Relaxed crystal structures

Mo5NiP2 (I4/mcm), relaxed in r2SCAN+rVV10:
{"group": "I4/mcm", "cell": {"a": 6.362, "c": 10.917}, "sites": [["Mo", "4c", 0, 0, 0], ["Mo", "16l", 0.154, 0.654, 0.1489], ["Ni", "4a", 0, 0, 0.25], ["P", "8h", 0.3569, 0.8569, 0]]}

Mo5NiP2 (C2), relaxed in r2SCAN+rVV10:
{"group": "I2", "cell": {"a": 9.828, "b": 4.79, "c": 9.471, "beta": 89.44}, "sites": [["Mo", "4c", 0.1012, 0.234, 0.0878], ["Mo", "4c", 0.9255, 0.7626, 0.1106], ["Ni", "4c", 0.0348, 0.9738, 0.3653], ["Mo", "4c", 0.6448, 0.0178, 0.0275], ["Mo", "4c", 0.2201, 0.7565, 0.175], ["Mo", "4c", 0.8337, 0.239, 0.2221], ["P", "4c", 0.0399, 0.4905, 0.2983], ["P", "4c", 0.7032, 0.5066, 0.0434]]}

Mo5NiP2 (I4/mcm), relaxed in r2SCAN+rVV10:
{"group": "I4/mcm", "cell": {"a": 9.424, "c": 4.921}, "sites": [["Mo", "4b", 0, 0.5, 0.25], ["Mo", "16k", 0.0731, 0.2248, 0], ["Ni", "4a", 0, 0, 0.25], ["P", "8h", 0.1697, 0.6697, 0]]}

Mo5NiP2 (Pmmn), relaxed in r2SCAN+rVV10:
{"group": "Pmmn", "origin": 2, "cell": {"a": 3.196, "b": 3.234, "c": 21.819}, "sites": [["Ni", "2a", 0.25, 0.25, 0.0125], ["P", "2b", 0.25, 0.75, 0.0755], ["Mo", "2b", 0.25, 0.75, 0.8793], ["P", "2a", 0.25, 0.25, 0.7959], ["Mo", "2a", 0.25, 0.25, 0.2461], ["Mo", "2a", 0.25, 0.25, 0.6739], ["Mo", "2a", 0.25, 0.25, 0.3925], ["Mo", "2a", 0.25, 0.25, 0.5349]]}

Mo5NiP2 (C2), relaxed in r2SCAN+rVV10:
{"group": "C2", "cell": {"a": 4.8, "b": 13.483, "c": 7.127, "beta": 109.45}, "sites": [["Mo", "4c", 0.098, 0, 0.2008], ["Mo", "4c", 0.1017, 0.3489, 0.1982], ["Mo", "4c", 0.1789, 0.7699, 0.355], ["Mo", "4c", 0.1819, 0.5722, 0.3546], ["Mo", "4c", 0.2472, 0.674, 0.9987], ["Ni", "2a", 0, 0.8431, 0], ["Ni", "2b", 0, 0.4223, 0.5], ["P", "2a", 0, 0.5049, 0], ["P", "2b", 0, 0.921, 0.5], ["P", "4c", 0.1655, 0.1738, 0.3336]]}

Mo5NiP2 (Fmmm), relaxed in r2SCAN+rVV10:
{"group": "Fmmm", "cell": {"a": 4.897, "b": 13.278, "c": 13.428}, "sites": [["Mo", "8g", 0.2417, 0, 0], ["Mo", "16m", 0, 0.1051, 0.3268], ["Mo", "16m", 0, 0.1809, 0.0994], ["Ni", "8i", 0, 0, 0.172], ["P", "8f", 0.25, 0.25, 0.25], ["P", "8h", 0, 0.3364, 0]]}

Mo5NiP2 (Ima2), relaxed in r2SCAN+rVV10:
{"group": "Ima2", "cell": {"a": 11.653, "b": 6.116, "c": 6.156}, "sites": [["Mo", "4b", 0.25, 0.0008, 0], ["Mo", "8c", 0.0966, 0.1656, 0.3298], ["Mo", "8c", 0.0982, 0.6624, 0.1727], ["Ni", "4b", 0.25, 0.6261, 0.8753], ["P", "4a", 0, 0, 0.0034], ["P", "4b", 0.25, 0.1242, 0.6248]]}

Mo5NiP2 (C2), relaxed in r2SCAN+rVV10:
{"group": "I2", "cell": {"a": 9.371, "b": 4.728, "c": 9.985, "beta": 90.58}, "sites": [["Mo", "4c", 0.107, 0.234, 0.079], ["Mo", "4c", 0.9209, 0.763, 0.1021], ["Mo", "4c", 0.0203, 0.9969, 0.3534], ["Mo", "4c", 0.6429, 0.0075, 0.0242], ["Ni", "4c", 0.2227, 0.7529, 0.1802], ["Mo", "4c", 0.8162, 0.262, 0.2182], ["P", "4c", 0.0529, 0.5018, 0.2867], ["P", "4c", 0.7077, 0.5167, 0.028]]}

Mo5NiP2 (P-4), relaxed in r2SCAN+rVV10:
{"group": "P-4", "cell": {"a": 9.672, "c": 4.731}, "sites": [["Mo", "4h", 0.08, 0.1019, 0.232], ["Mo", "4h", 0.5914, 0.6023, 0.7397], ["Mo", "4h", 0.3528, 0.0136, 0.9782], ["Mo", "4h", 0.8588, 0.5245, 0.514], ["Ni", "4h", 0.1707, 0.2089, 0.7332], ["Mo", "4h", 0.686, 0.7158, 0.2453], ["P", "4h", 0.2871, 0.0392, 0.4848], ["P", "4h", 0.7942, 0.5199, 1.013]]}

Mo5NiP2 (P1), no spin, relaxed in r2SCAN+rVV10:
{"group": "P1", "cell": {"a": 9.674, "b": 7.183, "c": 4.741, "alpha": 71.8, "beta": 91.32, "gamma": 48.28}, "sites": [["Mo", "1a", 0.984, 0.204, 0.134], ["Mo", "1a", 0.0096, 0.8035, 0.347], ["Mo", "1a", 0.1734, 0.8481, 0.8568], ["Mo", "1a", 0.798, 0.1967, 0.6763], ["Mo", "1a", 0.3415, 0.032, 0.9829], ["Mo", "1a", 0.6637, 0.9684, 0.0259], ["Mo", "1a", 0.3696, 0.3023, 0.3584], ["Mo", "1a", 0.6272, 0.7196, 0.6534], ["Ni", "1a", 0.97, 0.4243, 0.5327], ["Mo", "1a", 0.033, 0.5617, 0.9694], ["Ni", "1a", 0.3801, 0.6658, 0.4448], ["Mo", "1a", 0.5767, 0.4094, 0.0695], ["P", "1a", 0.2551, 0.0681, 0.4707], ["P", "1a", 0.7287, 0.9654, 0.5281], ["P", "1a", 0.3206, 0.4326, 0.7846], ["P", "1a", 0.693, 0.587, 0.2241]]}

Mo5NiP2 (P-4), relaxed in r2SCAN+rVV10:
{"group": "P-4", "cell": {"a": 9.61, "c": 4.785}, "sites": [["Mo", "4h", 0.9154, 0.4026, 0.4968], ["Mo", "4h", 0.5893, 0.1009, 0.0125], ["Mo", "4h", 0.8502, 0.0084, 0.2636], ["Mo", "4h", 0.6447, 0.4755, 0.2525], ["Ni", "4h", 0.8206, 0.2901, 1.0226], ["Mo", "4h", 0.6915, 0.2215, 0.511], ["P", "4h", 0.7922, 0.0148, 0.7664], ["P", "4h", 0.7102, 0.4617, 0.7643]]}

Mo5NiP2 (P42), relaxed in r2SCAN+rVV10:
{"group": "P4_2", "cell": {"a": 9.623, "c": 4.782}, "sites": [["Mo", "4d", 0.9185, 0.899, 0.485], ["Mo", "4d", 0.592, 0.5983, -0.01], ["Mo", "4d", 0.8542, 0.52, 0.2266], ["Mo", "4d", 0.6474, 0.989, 0.2201], ["Ni", "4d", 0.8315, 0.7949, 0.008], ["Mo", "4d", 0.6981, 0.7196, 0.4928], ["P", "4d", 0.7934, 0.5144, 0.7285], ["P", "4d", 0.7105, 0.9647, 0.7295]]}

Mo5NiP2 (P1), no spin, relaxed in r2SCAN+rVV10:
{"group": "P1", "cell": {"a": 8.854, "b": 7.225, "c": 4.755, "alpha": 71.13, "beta": 90.19, "gamma": 52.23}, "sites": [["Ni", "1a", 0.984, 0.204, 0.134], ["Mo", "1a", 0.0806, 0.75, 0.3479], ["Ni", "1a", 0.2782, 0.6398, 0.9295], ["Mo", "1a", 0.9142, 0.0704, 0.7195], ["Mo", "1a", 0.3468, 0.9391, 0.0178], ["Mo", "1a", 0.6847, 0.9089, 0.0307], ["Mo", "1a", 0.4, 0.1841, 0.3961], ["Mo", "1a", 0.6518, 0.6525, 0.6683], ["Mo", "1a", 0.017, 0.3895, 0.5576], ["Mo", "1a", 0.046, 0.5295, 0.9831], ["Mo", "1a", 0.4857, 0.4806, 0.4961], ["Mo", "1a", 0.6597, 0.2697, 0.1014], ["P", "1a", 0.2546, 0.9303, 0.5246], ["P", "1a", 0.7762, 0.8941, 0.5435], ["P", "1a", 0.3437, 0.3181, 0.8238], ["P", "1a", 0.7196, 0.5187, 0.2335]]}

Mo5NiP2 (P-4), relaxed in r2SCAN+rVV10:
{"group": "P-4", "cell": {"a": 13.621, "c": 4.757}, "sites": [["Mo", "4h", 0.0415, 0.2573, 0.0255], ["Mo", "4h", 0.0718, 0.0749, 0.7568], ["Mo", "4h", 0.069, 0.578, 0.2794], ["Mo", "4h", 0.0819, 0.4357, 0.7674], ["Mo", "4h", 0.1517, 0.2537, 0.5158], ["Mo", "4h", 0.1611, 0.7549, 0.0258], ["Mo", "4h", 0.243, 0.6611, 0.5036], ["Mo", "4h", 0.2557, 0.348, 0.9952], ["Mo", "4h", 0.2651, 0.4577, 0.4946], ["Mo", "4h", 0.4157, 0.5588, 0.7473], ["Ni", "4h", 0.0561, 0.761, 0.5206], ["Ni", "4h", 0.2329, 0.5598, 0.9796], ["P", "4h", 0.0894, 0.6202, 0.7734], ["P", "4h", 0.1031, 0.1064, 0.257], ["P", "4h", 0.1116, 0.4034, 0.2654], ["P", "4h", 0.3744, 0.5864, 0.2358]]}
